Computed properties of Hf2Co3Zn (P-3m1)

This crystal was modelled from Mn2Co3Ga (P-3m1; itself a constructed crystal) by replacing Ga by Zn, then replacing Mn by Hf.

r2SCAN: meta-GGA DFT (VASP), gave the structure
PBEsol: plane-wave DFT (VASP), relaxed for itself
SevenNet-0: machine-learned potential, relaxed for itself

Computing times, on virtual CPUs of a shared Intel Xeon server
Method | k-points | One run
r2SCAN (VASP) | 9×9×3 | not given
r2SCAN (GPAW) | 9×9×3 | 14 min on 8 CPUs
PBEsol (VASP) | 9×9×3 | not given
HLE17 (VASP) | 9×9×3 | not given
SevenNet-0 | n/a | under 1 s on 1 CPU
PBEsol+DMFT (w2dynamics) | 10×10×4 | not given
One run is the wall time to compute the 12-atom cell from scratch, at fixed geometry with those k-points, plus any analysis of its bands, orbitals and charges, which differs between methods. DMFT's k-points and times are for primitive cells, which can have fewer atoms, and one run covers its bands and all the iterations of its loop.

r2SCAN tends to overstate a metal's moments. The density of states is a broadened average over interpolated bands, and can be 20% or more from the value at the Fermi level itself. Bulk Hf2Co3Zn was computed with parallel spins. At its relaxed geometry under PBEsol, one antiparallel start ends about 30 meV per magnetic atom higher, and no other order was tried. That test may not hold for r2SCAN, which finds much larger moments.

data_Hf2Co3Zn
_symmetry_space_group_name_H-M 'P-3m1'
_symmetry_Int_Tables_number 164
_cell_length_a 4.302
_cell_length_b 4.302
_cell_length_c 10.543
_cell_angle_alpha 90
_cell_angle_beta 90
_cell_angle_gamma 120
loop_
_atom_site_label
_atom_site_fract_x
_atom_site_fract_y
_atom_site_fract_z
Hf1 0 0 0
Hf2 0 0 0.5
Hf3 0.3333 0.6667 0.1844
Co1 0 0 0.2518
Co2 0.3333 0.6667 0.4227
Co3 0.6667 0.3333 0.0836
Zn1 0.6667 0.3333 0.3374

At 0 K, SevenNet-0 finds no imaginary vibration in a supercell of 48 atoms.

Property | r2SCAN | PBEsol | SevenNet-0
Formation energy (eV/atom) | −0.321 | −0.372 | −0.363
Spin moment per atom (μB) | 0.19 | 0.14 | n/a
Volume per atom (Å³) | 14.08 | 13.68 | 14.32
Bulk modulus (GPa) | n/a | n/a | 162
Density of states within 0.4 eV of E_F (states/eV per atom) | 0.48 | 0.63 | n/a

It has no band gap in r2SCAN. Dynamical mean-field theory (PBEsol+DMFT in w2dynamics; U = 7.3 eV and J = 0.88 eV on Co d) describes the paramagnet at 600 K. Such results depend on U and J. The paramagnet is a Fermi liquid. It has a mass enhancement of 1.6 and no large unscreened d moment.